Relaxed point defects in Lu4Al2O9 (P21/c)

Each is one defect in a periodic cell, named by the atoms that it adds and removes. Nearby atoms may have rearranged, and its site needn't be the most stable one. Unless it was free, the lattice is the bulk crystal's, which may come from another functional.

One interstitial Ag atom (AgAl16Lu32O72, charge +1), relaxed in r2SCAN:
121
Lattice="-3.771 0 -10.4971 7.1852 -10.2669 0.005 -7.1852 -10.2669 -0.005" pbc="T T T"
O -4.353 -12.984 -10.293
Ag -4.638 -5.698 -10.348
O -4.329 -2.802 -10.311
O -8.485 -13.042 -10.079
O -1.283 -13.004 -10.066
Lu -6.433 -11.583 -9.882
Lu 0.74 -11.585 -9.882
Lu -2.901 -1.262 -9.676
Lu -2.898 -11.495 -9.627
O -4.703 -10.173 -9.369
O 2.491 -10.213 -9.367
O -8.213 -10.36 -9.337
O -0.999 -10.338 -9.331
O -8.276 -7.617 -9.296
O -1.022 -7.588 -9.263
Al -6.698 -6.917 -9.28
Al 0.584 -6.896 -9.34
Al -2.693 -17.195 -9.165
Al -2.615 -6.939 -9.117
O -2.768 -15.486 -8.952
O -6.511 -15.486 -8.886
O -6.51 -5.209 -8.901
O -2.805 -5.226 -8.863
Lu -4.595 -14.371 -8.456
Lu -1.114 -14.203 -8.212
Lu -4.603 -3.997 -8.228
Lu -1.053 -3.936 -8.21
O -6.227 -12.887 -8.09
O 0.954 -12.846 -8.058
O -6.133 -7.743 -7.867
O 1.13 -7.75 -7.924
O -3.15 -12.876 -7.839
O -3.137 -2.531 -7.82
O -3.044 -18.014 -7.656
O -3.029 -7.767 -7.642
Lu -8.188 -9.103 -7.502
Lu -0.98 -9.1 -7.501
Lu 2.546 -9.253 -7.295
Lu -4.664 -9.241 -7.295
O -6.487 -10.354 -6.82
O -2.746 -10.342 -6.844
O 0.703 -10.331 -6.774
O 4.46 -10.305 -6.729
Al -6.582 -12.054 -6.583
Al 0.582 -12.028 -6.546
O -1.055 -15.467 -6.409
O -4.53 -15.311 -6.404
O -1.023 -12.702 -6.449
Al -2.632 -12.017 -6.406
O -1.071 -5.206 -6.408
O -1.005 -2.454 -6.43
Al -2.599 -1.726 -6.363
O -4.566 -5.047 -6.323
Lu 0.846 -6.366 -6.17
Lu -6.37 -6.379 -6.064
Lu -2.819 -16.722 -5.865
Lu -2.816 -6.462 -5.862
O -0.782 -18.136 -5.665
O -0.76 -7.867 -5.665
O 2.281 -7.858 -5.457
O -4.913 -7.879 -5.445
O -6.018 -12.655 -5.062
O 1.131 -12.68 -5.035
O -2.993 -12.651 -4.821
O -3.004 -2.419 -4.812
Lu -0.953 -14.079 -4.627
Lu -0.967 -3.848 -4.611
Lu -4.584 -14.154 -4.418
Lu 2.569 -14.17 -4.322
O 0.816 -5.232 -4.182
Al -1.151 -18.772 -4.085
O 0.762 -15.489 -4.089
O -2.705 -15.329 -4.093
Al -1.138 -8.513 -4.086
O -2.759 -7.844 -4.051
O -2.738 -5.09 -4.112
O -2.76 -18.087 -4.033
Al -4.373 -8.499 -3.921
Al 2.823 -8.505 -3.942
O -8.215 -10.176 -3.655
O -4.454 -10.195 -3.677
O 2.708 -10.204 -3.71
O -1.026 -10.185 -3.624
Lu -6.289 -11.289 -3.239
Lu 0.882 -11.298 -3.186
Lu -2.775 -11.455 -2.974
Lu 4.403 -11.432 -2.991
O -0.749 -2.445 -2.888
O -0.738 -12.79 -2.831
O -0.613 -17.922 -2.657
O -4.893 -12.825 -2.594
O 2.304 -12.794 -2.564
O -0.637 -7.653 -2.642
O -4.732 -7.659 -2.415
O 2.436 -7.693 -2.432
Lu -2.673 -16.581 -2.276
Lu -2.743 -6.353 -2.334
Lu 0.9 -6.181 -2.214
Lu 0.819 -16.43 -2.031
O -0.978 -4.945 -1.894
O 2.754 -15.325 -1.605
O 2.741 -5.087 -1.585
O -1.005 -15.32 -1.54
Al -1.091 -3.275 -1.4
Al -1.112 -13.614 -1.327
Al -4.335 -13.666 -1.171
Al 2.86 -13.646 -1.15
O -2.73 -12.956 -1.214
O 4.469 -12.952 -1.219
O -2.769 -10.182 -1.151
O 4.411 -10.205 -1.155
O -6.258 -10.361 -1.15
O 0.935 -10.341 -1.121
Lu -0.882 -19.315 -0.881
Lu -0.867 -9.061 -0.877
Lu -4.561 -8.982 -0.622
Lu 2.683 -8.952 -0.608
O -2.462 -7.484 -0.392
O 4.699 -7.538 -0.431
O 0.554 -17.816 -0.204
O 0.6 -7.525 -0.183

One interstitial Ag atom (AgAl16Lu32O72, charge +3), loosely relaxed in r2SCAN:
121
Lattice="-3.771 0 -10.4971 7.1852 -10.2669 0.005 -7.1852 -10.2669 -0.005" pbc="T T T"
Ag -3.773 -5.12 -10.494
O -4.091 -3.123 -10.422
O -4.398 -12.901 -10.293
O -8.464 -13.073 -10.095
O -1.309 -12.949 -10.039
Lu -6.415 -11.575 -9.911
Lu 0.654 -11.509 -9.8
Lu -2.85 -1.273 -9.694
Lu -2.924 -11.435 -9.561
O 2.494 -10.292 -9.396
O -1.102 -7.588 -9.392
Al 0.537 -6.923 -9.373
O -8.232 -10.365 -9.344
O -1.016 -10.279 -9.329
O -4.719 -10.108 -9.347
Al -6.621 -6.822 -9.284
Al -2.657 -17.19 -9.168
O -8.21 -7.569 -9.229
O -2.754 -15.475 -9.011
Al -2.637 -6.969 -9.003
O -6.461 -5.113 -8.946
O -6.516 -15.545 -8.802
O -2.825 -5.226 -8.752
Lu -4.582 -14.374 -8.496
Lu -1.115 -14.211 -8.214
Lu -0.988 -3.874 -8.207
O -6.226 -12.88 -8.108
O 0.982 -12.799 -8.028
O 1.014 -7.825 -7.954
Lu -4.712 -4.03 -8.032
O -5.999 -7.617 -7.87
O -3.162 -2.565 -7.866
O -3.16 -12.897 -7.835
O -3.072 -17.997 -7.672
Lu -8.221 -9.092 -7.505
Lu -0.97 -9.095 -7.463
O -2.976 -7.768 -7.542
Lu -4.674 -9.214 -7.254
Lu 2.534 -9.248 -7.327
O -2.757 -10.365 -6.92
O -6.502 -10.308 -6.853
O 0.703 -10.325 -6.759
O 4.426 -10.305 -6.777
Al -6.585 -12.003 -6.621
O -1.016 -12.704 -6.452
Al 0.582 -12.015 -6.495
O -1.131 -5.187 -6.459
O -1.02 -2.39 -6.492
O -1.043 -15.472 -6.403
O -4.524 -15.302 -6.447
Al -2.627 -12.02 -6.418
Al -2.647 -1.727 -6.413
Lu 0.833 -6.335 -6.272
O -4.558 -5.062 -6.203
Lu -6.377 -6.407 -5.992
Lu -2.829 -16.704 -5.871
Lu -2.8 -6.474 -5.759
O -0.777 -18.163 -5.666
O -0.766 -7.816 -5.638
O 2.268 -7.816 -5.488
O -4.898 -7.886 -5.396
O -6.04 -12.607 -5.099
O 1.133 -12.689 -4.992
O -3.02 -2.422 -4.852
O -2.989 -12.618 -4.818
Lu -0.988 -3.778 -4.723
Lu -0.951 -14.069 -4.621
Lu -4.585 -14.103 -4.502
O 0.777 -5.178 -4.283
Lu 2.569 -14.168 -4.214
Al -1.15 -18.756 -4.069
O -2.735 -15.308 -4.084
Al -1.123 -8.516 -4.075
O -2.76 -18.072 -4.045
O 0.745 -15.476 -4.042
Al 2.826 -8.49 -3.988
O -2.75 -7.853 -3.978
O -2.656 -5.056 -4.027
Al -4.373 -8.502 -3.87
O -1.017 -10.208 -3.72
O 2.707 -10.18 -3.722
O -4.46 -10.198 -3.641
O -8.206 -10.141 -3.563
Lu -6.286 -11.297 -3.241
Lu 0.878 -11.257 -3.154
Lu -2.738 -11.412 -2.99
Lu 4.376 -11.415 -3.019
O -0.804 -2.473 -2.952
O -0.702 -12.778 -2.816
O -0.622 -17.875 -2.652
O -4.983 -12.906 -2.621
O -0.591 -7.689 -2.622
O 2.395 -12.684 -2.527
O 2.438 -7.703 -2.452
Lu 0.941 -6.212 -2.454
O -4.741 -7.628 -2.384
Lu -2.663 -16.565 -2.273
Lu -2.793 -6.364 -2.275
Lu 0.801 -16.4 -1.991
O 2.737 -15.234 -1.678
O -0.95 -5.015 -1.739
O -1.026 -15.298 -1.473
O 2.686 -5.131 -1.533
Al -1.136 -3.271 -1.486
Al -1.124 -13.583 -1.322
O -2.756 -12.935 -1.272
Al -4.345 -13.687 -1.207
O 4.424 -10.228 -1.153
Al 2.875 -13.586 -1.11
O 4.514 -12.921 -1.089
O -6.24 -10.401 -1.147
O 0.915 -10.216 -1.082
O -2.727 -10.139 -1.15
Lu -0.85 -19.343 -0.927
Lu -0.924 -8.965 -0.793
Lu 2.758 -8.995 -0.681
Lu -4.551 -8.936 -0.582
O 4.72 -7.562 -0.444
O -2.494 -7.433 -0.396
O 0.617 -17.871 -0.196
O 0.315 -7.118 -0.065

One interstitial Ag atom (AgAl16Lu32O72, charge -1), loosely relaxed in r2SCAN:
121
Lattice="-3.771 0 -10.4971 7.1852 -10.2669 0.005 -7.1852 -10.2669 -0.005" pbc="T T T"
O -4.339 -12.998 -10.285
O -4.37 -2.622 -10.333
O -1.272 -13.02 -10.062
O -8.513 -13.06 -10.039
Lu -6.421 -11.572 -9.859
Lu 0.775 -11.588 -9.899
Lu -2.885 -11.496 -9.654
Lu -2.883 -1.221 -9.615
O -8.18 -10.326 -9.355
O -4.696 -10.199 -9.382
O 2.501 -10.16 -9.362
O -1 -10.326 -9.339
O -8.227 -7.547 -9.32
Al -6.581 -6.883 -9.299
Al 0.536 -6.856 -9.321
Al -2.651 -17.154 -9.176
O -1.08 -7.514 -9.24
Al -2.761 -6.887 -9.147
O -6.494 -15.451 -8.872
O -2.779 -15.452 -8.945
O -6.661 -5.31 -8.469
Lu -4.592 -14.349 -8.435
Lu -4.588 -4.107 -8.357
O -2.619 -5.317 -8.337
Lu -1.122 -14.196 -8.172
O 0.985 -12.862 -8.089
Lu -1.022 -3.902 -8.117
O -6.212 -12.852 -8.045
O -6.157 -7.862 -7.914
O 1.13 -7.722 -7.93
O -3.175 -12.824 -7.823
O -3.123 -2.576 -7.823
O -3.028 -17.993 -7.678
O -3.063 -7.845 -7.678
Lu -8.162 -9.065 -7.535
Lu -1.006 -9.065 -7.519
Lu -4.67 -9.265 -7.267
Lu 2.545 -9.234 -7.31
O -6.521 -10.35 -6.792
O -2.721 -10.319 -6.771
O 0.713 -10.331 -6.82
O 4.451 -10.335 -6.817
Al 0.605 -12.031 -6.588
O -1.01 -12.682 -6.463
Al -6.595 -12.041 -6.528
O -4.507 -15.288 -6.392
Al -2.616 -11.997 -6.39
Al -2.612 -1.746 -6.364
O -1.16 -15.415 -6.331
O -0.915 -5.141 -6.269
O -4.609 -5.005 -6.342
O -1.006 -2.444 -6.343
Lu -6.409 -6.321 -6.234
Lu 0.892 -6.363 -6.146
Lu -2.792 -6.3 -6.087
Lu -2.821 -16.73 -5.845
O -0.817 -18.087 -5.696
O -0.69 -7.875 -5.691
O -5.031 -7.879 -5.483
O 2.332 -7.865 -5.461
O -5.971 -12.617 -5.025
O 1.111 -12.645 -5.042
O -2.96 -12.649 -4.806
O -3.045 -2.378 -4.792
Lu -0.967 -14.064 -4.612
Lu -0.942 -3.901 -4.452
Lu 2.541 -14.155 -4.37
Lu -4.565 -14.136 -4.408
O -2.774 -7.805 -4.18
O -2.794 -5.087 -4.199
Al -1.117 -18.746 -4.107
O 0.739 -15.47 -4.119
Al -1.165 -8.489 -4.131
O 0.912 -5.249 -4.147
O -2.738 -18.093 -4.013
O -2.723 -15.326 -4.047
Al -4.38 -8.468 -3.999
Al 2.848 -8.512 -3.937
O -8.186 -10.159 -3.711
O -4.429 -10.169 -3.698
O 2.715 -10.206 -3.707
O -1.034 -10.15 -3.604
Lu -6.269 -11.254 -3.203
Lu 0.883 -11.295 -3.195
Lu -2.776 -11.446 -2.954
Lu 4.444 -11.409 -2.989
O -0.763 -12.76 -2.809
O -0.731 -2.364 -2.828
O -0.606 -17.92 -2.653
O -0.671 -7.625 -2.676
O -4.873 -12.817 -2.565
O 2.242 -12.83 -2.558
O -4.731 -7.647 -2.475
O 2.454 -7.686 -2.443
Lu -2.754 -6.357 -2.421
Lu -2.669 -16.587 -2.262
Lu 0.918 -6.194 -2.19
O -0.998 -4.872 -2.159
Lu 0.835 -16.417 -2.077
O -0.992 -15.313 -1.56
O 2.762 -15.342 -1.596
O 2.752 -5.095 -1.534
Al -1.09 -3.289 -1.371
Al -1.113 -13.613 -1.316
Al 2.85 -13.658 -1.157
O -2.732 -12.968 -1.172
O 4.453 -12.961 -1.248
O 4.442 -10.185 -1.159
Al -4.34 -13.669 -1.131
O 0.933 -10.376 -1.141
O -6.239 -10.315 -1.137
O -2.765 -10.211 -1.145
Lu -0.864 -9.064 -0.913
Lu -0.861 -19.285 -0.847
Lu -4.513 -8.918 -0.628
Lu 2.659 -8.914 -0.572
O -2.542 -7.55 -0.478
O 4.684 -7.521 -0.401
O 0.58 -17.77 -0.214
O 0.714 -7.676 -0.249
Ag -0.895 -5.739 -0.048

One interstitial Ag atom (AgAl16Lu32O72, charge -3), loosely relaxed in r2SCAN:
121
Lattice="-3.771 0 -10.4971 7.1852 -10.2669 0.005 -7.1852 -10.2669 -0.005" pbc="T T T"
O -4.384 -13.03 -10.283
O -4.467 -2.499 -10.232
O -1.239 -13.035 -10.087
O -8.478 -13.007 -9.976
Lu -6.474 -11.642 -9.887
Lu 0.794 -11.637 -9.926
Lu -2.903 -11.524 -9.683
Lu -2.897 -1.207 -9.576
O -8.182 -10.296 -9.357
O -4.695 -10.235 -9.379
Al -6.461 -6.827 -9.377
O -1.035 -10.334 -9.33
O 2.499 -10.107 -9.341
O -8.172 -7.48 -9.341
Al 0.533 -6.865 -9.312
Al -2.61 -17.142 -9.189
O -1.086 -7.51 -9.245
Al -2.776 -6.909 -9.14
O -2.792 -15.446 -8.942
O -6.514 -15.463 -8.841
Lu -4.611 -14.36 -8.4
O -6.677 -5.302 -8.402
O -2.653 -5.349 -8.294
Lu -4.622 -4.086 -8.346
Lu -1.123 -14.19 -8.172
O 0.961 -12.854 -8.06
Lu -1.058 -3.908 -8.08
O -6.219 -12.865 -8.026
O -6.147 -7.863 -7.948
O 1.121 -7.729 -7.921
O -3.18 -12.828 -7.829
O -3.123 -2.597 -7.786
O -3.005 -18.001 -7.701
O -3.05 -7.891 -7.686
Lu -8.129 -9.036 -7.57
Lu -1.023 -9.084 -7.514
Lu -4.678 -9.286 -7.306
Lu 2.547 -9.228 -7.301
O -6.524 -10.351 -6.773
O 0.718 -10.325 -6.792
O 4.456 -10.346 -6.846
O -2.739 -10.33 -6.732
Al 0.587 -12.021 -6.566
O -1.024 -12.675 -6.46
Al -6.583 -12.051 -6.508
O -4.51 -15.313 -6.376
Al -2.64 -12.014 -6.378
O -1.175 -15.41 -6.343
Lu -6.425 -6.315 -6.279
O -0.957 -5.166 -6.251
O -4.648 -4.985 -6.347
O -0.998 -2.443 -6.318
Al -2.601 -1.747 -6.343
Lu 0.865 -6.361 -6.131
Lu -2.856 -6.329 -6.094
Lu -2.825 -16.735 -5.856
O -0.802 -18.095 -5.699
O -0.683 -7.907 -5.685
O -4.969 -7.835 -5.522
O 2.321 -7.866 -5.449
O -5.899 -12.62 -5.037
O 1.083 -12.647 -5.02
O -2.949 -12.699 -4.803
O -3.057 -2.396 -4.786
Lu -0.979 -14.068 -4.616
Lu 2.513 -14.173 -4.363
Lu -1.019 -3.967 -4.393
Lu -4.557 -14.172 -4.299
O 0.883 -5.24 -4.173
O -2.9 -5.143 -4.246
Al -1.13 -18.778 -4.123
O 0.719 -15.477 -4.123
O -2.675 -15.37 -4.097
Al -1.142 -8.508 -4.113
O -2.753 -7.835 -4.149
O -2.748 -18.125 -4.039
Al -4.371 -8.469 -4.024
Al 2.827 -8.518 -3.915
O -8.208 -10.193 -3.757
O -4.432 -10.169 -3.747
O 2.71 -10.216 -3.688
O -1.018 -10.171 -3.582
Lu -6.278 -11.252 -3.223
Lu 0.885 -11.315 -3.168
Lu -2.826 -11.495 -2.933
Lu 4.468 -11.481 -2.947
O -0.783 -12.789 -2.774
O -0.698 -2.391 -2.834
O -0.608 -17.961 -2.666
O -0.618 -7.647 -2.673
O -4.804 -12.704 -2.594
O 2.323 -12.81 -2.548
O -4.778 -7.673 -2.506
O 2.457 -7.678 -2.421
Lu -2.753 -6.37 -2.406
Lu -2.659 -16.621 -2.301
O -1.158 -4.921 -2.326
Lu 0.903 -6.086 -2.182
Lu 0.825 -16.436 -2.098
O 2.86 -5.038 -1.848
O -0.999 -15.353 -1.553
O 2.732 -15.354 -1.626
Al -1.199 -13.662 -1.3
Al -0.826 -3.389 -1.319
Al 2.941 -13.686 -1.17
O 4.57 -13.058 -1.247
O 4.442 -10.204 -1.151
Al -4.578 -13.704 -1.132
O -2.828 -13.064 -1.147
O 0.936 -10.398 -1.137
O -6.262 -10.323 -1.136
O -2.772 -10.276 -1.145
Lu -0.885 -9.07 -0.929
Lu -0.86 -19.291 -0.828
Lu -4.499 -8.911 -0.628
Lu 2.64 -8.919 -0.573
O -2.601 -7.67 -0.553
O 4.687 -7.514 -0.395
O 0.596 -17.773 -0.215
O 0.696 -7.706 -0.231
Ag -0.754 -5.631 -0.04

One interstitial Ag atom (AgAl16Lu32O72, charge -2, atomic moments summing to 0.4 μB), loosely relaxed in r2SCAN:
121
Lattice="-3.771 0 -10.4971 7.1852 -10.2669 0.005 -7.1852 -10.2669 -0.005" pbc="T T T"
O -4.347 -13.011 -10.282
O -4.431 -2.534 -10.282
O -1.251 -13.026 -10.074
O -8.497 -13.033 -10.013
Lu -6.441 -11.593 -9.868
Lu 0.793 -11.61 -9.917
Lu -2.884 -11.505 -9.667
Lu -2.887 -1.207 -9.594
O -8.178 -10.304 -9.357
O -4.693 -10.217 -9.385
O -1.01 -10.324 -9.334
O 2.504 -10.127 -9.347
O -8.195 -7.5 -9.33
Al 0.539 -6.853 -9.317
Al -6.514 -6.841 -9.348
Al -2.628 -17.141 -9.183
O -1.078 -7.505 -9.248
Al -2.76 -6.893 -9.143
O -6.503 -15.449 -8.855
O -2.786 -15.442 -8.942
Lu -4.6 -14.344 -8.416
O -6.671 -5.299 -8.422
O -2.64 -5.329 -8.313
Lu -4.608 -4.087 -8.348
Lu -1.125 -14.187 -8.168
O 0.975 -12.848 -8.074
Lu -1.042 -3.899 -8.095
O -6.218 -12.852 -8.036
O -6.148 -7.854 -7.939
O 1.125 -7.716 -7.921
O -3.176 -12.818 -7.823
O -3.118 -2.583 -7.805
O -3.014 -17.989 -7.689
O -3.051 -7.865 -7.685
Lu -8.143 -9.04 -7.559
Lu -1.009 -9.068 -7.517
Lu -4.673 -9.268 -7.293
Lu 2.549 -9.222 -7.305
O -6.523 -10.344 -6.794
O -2.726 -10.317 -6.753
O 0.719 -10.32 -6.801
O 4.456 -10.334 -6.835
Al 0.597 -12.018 -6.576
O -1.015 -12.673 -6.46
Al -6.591 -12.037 -6.519
O -4.51 -15.293 -6.383
Al -2.625 -11.997 -6.383
Al -2.604 -1.74 -6.353
O -1.174 -15.407 -6.333
Lu -6.421 -6.313 -6.262
O -0.939 -5.15 -6.256
O -4.632 -4.992 -6.348
O -1.001 -2.44 -6.328
Lu 0.877 -6.356 -6.133
Lu -2.828 -6.311 -6.094
Lu -2.824 -16.73 -5.843
O -0.812 -18.088 -5.698
O -0.678 -7.891 -5.685
O -5.002 -7.855 -5.508
O 2.331 -7.857 -5.452
O -5.931 -12.602 -5.032
O 1.099 -12.639 -5.031
O -2.952 -12.666 -4.803
O -3.051 -2.384 -4.788
Lu -0.978 -14.062 -4.612
Lu 2.524 -14.16 -4.367
Lu -4.565 -14.142 -4.37
Lu -0.996 -3.935 -4.412
O -2.764 -7.822 -4.172
O 0.898 -5.23 -4.152
O -2.863 -5.118 -4.237
Al -1.123 -18.765 -4.115
O 0.725 -15.469 -4.125
O -2.707 -15.34 -4.065
Al -1.151 -8.491 -4.119
O -2.741 -18.107 -4.02
Al -4.376 -8.47 -4.017
Al 2.837 -8.507 -3.921
O -8.193 -10.18 -3.738
O -4.429 -10.17 -3.722
O 2.717 -10.204 -3.695
O -1.025 -10.148 -3.572
Lu -6.271 -11.256 -3.204
Lu 0.887 -11.301 -3.183
Lu 4.456 -11.445 -2.969
Lu -2.798 -11.465 -2.942
O -0.768 -12.768 -2.794
O -0.705 -2.382 -2.815
O -0.603 -17.946 -2.659
O -0.644 -7.621 -2.676
O -4.825 -12.764 -2.576
O 2.283 -12.813 -2.553
O -4.757 -7.663 -2.496
O 2.451 -7.672 -2.429
Lu -2.761 -6.365 -2.422
Lu -2.654 -16.6 -2.275
O -1.128 -4.897 -2.278
Lu 0.91 -6.119 -2.173
Lu 0.832 -16.429 -2.094
O -0.986 -15.327 -1.559
O 2.741 -15.345 -1.618
O 2.836 -5.081 -1.643
Al -1.138 -13.63 -1.307
O 4.513 -13.013 -1.251
Al -0.976 -3.355 -1.337
Al 2.895 -13.67 -1.165
O -2.76 -13.004 -1.153
O 4.444 -10.191 -1.158
Al -4.411 -13.681 -1.127
O 0.94 -10.381 -1.138
O -6.247 -10.317 -1.133
O -2.77 -10.242 -1.144
Lu -0.876 -9.062 -0.933
Lu -0.858 -19.285 -0.834
Lu -4.5 -8.904 -0.627
Lu 2.651 -8.912 -0.574
O -2.576 -7.615 -0.525
O 4.695 -7.515 -0.395
O 0.594 -17.769 -0.216
O 0.694 -7.684 -0.234
Ag -0.815 -5.665 -0.049

One interstitial Ag atom (AgAl16Lu32O72, charge +2, atomic moments summing to 0.9 μB), loosely relaxed in r2SCAN:
121
Lattice="-3.771 0 -10.4971 7.1852 -10.2669 0.005 -7.1852 -10.2669 -0.005" pbc="T T T"
Ag -3.774 -5.119 -10.493
O -4.174 -2.97 -10.404
O -4.392 -12.922 -10.29
O -8.472 -13.075 -10.082
O -1.31 -12.964 -10.048
Lu -6.422 -11.58 -9.904
Lu 0.682 -11.532 -9.829
Lu -2.871 -1.269 -9.693
Lu -2.922 -11.45 -9.571
O 2.493 -10.258 -9.391
Al 0.553 -6.917 -9.354
O -8.221 -10.357 -9.344
O -1.006 -10.304 -9.328
O -4.721 -10.134 -9.345
O -1.072 -7.596 -9.338
Al -6.614 -6.825 -9.299
Al -2.654 -17.185 -9.168
O -8.209 -7.562 -9.24
O -2.759 -15.472 -9.001
Al -2.636 -6.979 -9.016
O -6.471 -5.121 -8.935
O -6.516 -15.532 -8.803
O -2.794 -5.258 -8.673
Lu -4.588 -14.372 -8.485
Lu -1.11 -14.21 -8.218
Lu -1.015 -3.896 -8.184
O -6.228 -12.879 -8.097
Lu -4.689 -4.021 -8.083
O 0.974 -12.804 -8.037
O 1.052 -7.808 -7.94
O -6.002 -7.633 -7.884
O -3.158 -12.898 -7.835
O -3.168 -2.539 -7.848
O -3.061 -17.998 -7.672
O -2.977 -7.798 -7.551
Lu -8.211 -9.089 -7.509
Lu -0.966 -9.099 -7.472
Lu -4.671 -9.226 -7.258
Lu 2.541 -9.25 -7.316
O -2.751 -10.371 -6.912
O -6.505 -10.315 -6.836
O 0.711 -10.325 -6.751
O 4.443 -10.293 -6.749
Al -6.587 -12.014 -6.606
O -1.018 -12.706 -6.453
Al 0.582 -12.017 -6.507
O -1.02 -2.403 -6.467
O -1.05 -15.466 -6.406
O -4.52 -15.298 -6.434
Al -2.628 -12.025 -6.414
O -1.089 -5.185 -6.416
Al -2.637 -1.719 -6.394
Lu 0.842 -6.336 -6.245
O -4.575 -5.05 -6.234
Lu -6.378 -6.396 -6.018
Lu -2.826 -16.706 -5.868
Lu -2.799 -6.453 -5.803
O -0.781 -18.151 -5.669
O -0.758 -7.826 -5.652
O 2.281 -7.818 -5.48
O -4.918 -7.885 -5.408
O -6.033 -12.618 -5.086
O 1.124 -12.689 -5.001
O -2.992 -12.627 -4.818
O -3.023 -2.413 -4.836
Lu -0.983 -3.795 -4.683
Lu -0.951 -14.07 -4.622
Lu -4.585 -14.114 -4.475
O 0.796 -5.19 -4.253
Lu 2.563 -14.169 -4.238
Al -1.148 -18.75 -4.073
O 0.742 -15.478 -4.054
O -2.727 -15.31 -4.083
Al -1.136 -8.522 -4.093
O -2.693 -5.057 -4.07
O -2.76 -18.07 -4.039
Al 2.826 -8.489 -3.974
O -2.753 -7.838 -4.013
Al -4.372 -8.493 -3.886
O -4.454 -10.192 -3.657
O -1.032 -10.215 -3.738
O 2.699 -10.182 -3.729
O -8.21 -10.136 -3.575
Lu -6.288 -11.285 -3.235
Lu 0.87 -11.257 -3.167
Lu -2.746 -11.418 -2.987
Lu 4.376 -11.41 -3.009
O -0.802 -2.443 -2.94
O -0.714 -12.777 -2.817
O -0.623 -17.876 -2.652
O -4.967 -12.882 -2.607
O -0.6 -7.705 -2.64
O 2.357 -12.7 -2.542
O 2.437 -7.702 -2.443
O -4.737 -7.629 -2.395
Lu 0.912 -6.218 -2.402
Lu -2.669 -16.566 -2.272
Lu -2.767 -6.342 -2.298
Lu 0.807 -16.403 -2.001
O -0.985 -4.981 -1.816
O 2.736 -15.244 -1.679
O -1.021 -15.302 -1.486
O 2.695 -5.122 -1.548
Al -1.139 -3.259 -1.472
Al -1.124 -13.589 -1.322
O -2.755 -12.944 -1.259
Al -4.349 -13.683 -1.193
O -2.736 -10.151 -1.15
O 4.413 -10.206 -1.152
Al 2.856 -13.592 -1.128
O 4.481 -12.912 -1.144
O -6.238 -10.374 -1.147
O 0.918 -10.251 -1.091
Lu -0.857 -19.328 -0.919
Lu -0.901 -8.971 -0.794
Lu 2.727 -8.978 -0.651
Lu -4.538 -8.931 -0.59
O 4.718 -7.544 -0.434
O -2.485 -7.431 -0.409
O 0.612 -17.855 -0.198
O 0.399 -7.268 -0.084

One interstitial H atom (Al8HLu16O36, net moment 1 μB), relaxed in r2SCAN with the lattice free:
61
Lattice="7.1901 0.0005 0.0022 0.0008 10.2624 -0.0023 -3.4191 20.5222 10.4985" pbc="T T T"
O 6.622 7.524 0.229
O 2.486 7.518 0.448
Lu 4.527 8.94 0.638
Lu 0.876 9.02 0.876
O 2.722 2.688 1.246
Al 4.333 3.385 1.191
O 2.767 10.188 1.185
O 6.268 10.341 1.153
Al 1.108 3.359 1.358
O 1.008 5.063 1.601
O 4.452 5.064 1.636
Lu 6.37 6.172 2.094
Lu 2.7 6.317 2.301
O 4.753 7.663 2.439
O 4.873 12.799 2.62
O 0.614 7.676 2.684
O 0.729 12.796 2.861
Lu 2.782 11.444 3
Lu -0.875 11.294 3.189
O 1.036 10.202 3.691
O 4.482 10.196 3.702
Al 4.378 8.49 3.944
Al 1.152 8.518 4.121
O 2.72 15.33 4.12
O -0.776 15.476 4.147
O 2.765 18.086 4.063
Lu 4.611 14.17 4.403
Lu 0.97 14.075 4.667
O 2.98 12.671 4.84
O -1.119 12.66 5.063
O 4.92 18.14 5.476
O 0.78 18.128 5.701
Lu 2.818 16.715 5.893
Lu -0.836 16.633 6.138
H 4.641 21.774 6.051
O 4.555 15.307 6.4
O 1.062 15.464 6.433
Al 2.644 22.268 6.438
O 1.016 12.698 6.482
Al -0.601 22.286 6.611
O -0.653 20.577 6.863
O 2.701 20.583 6.903
Lu 4.662 19.51 7.329
Lu 0.996 19.323 7.564
O 3.055 17.995 7.691
O -1.104 17.987 7.936
O 3.132 23.133 7.884
O -0.967 23.121 8.117
Lu 1.084 24.463 8.247
Lu -2.588 24.612 8.458
O -0.676 25.715 8.93
O 2.778 25.724 8.952
Al 2.675 27.427 9.191
O 1.055 28.083 9.313
O -2.486 20.444 9.392
O 1.006 20.587 9.386
Al -0.56 27.397 9.361
Lu 2.898 21.76 9.662
Lu -0.75 21.84 9.915
O 1.291 23.265 10.108
O -2.844 23.257 10.324
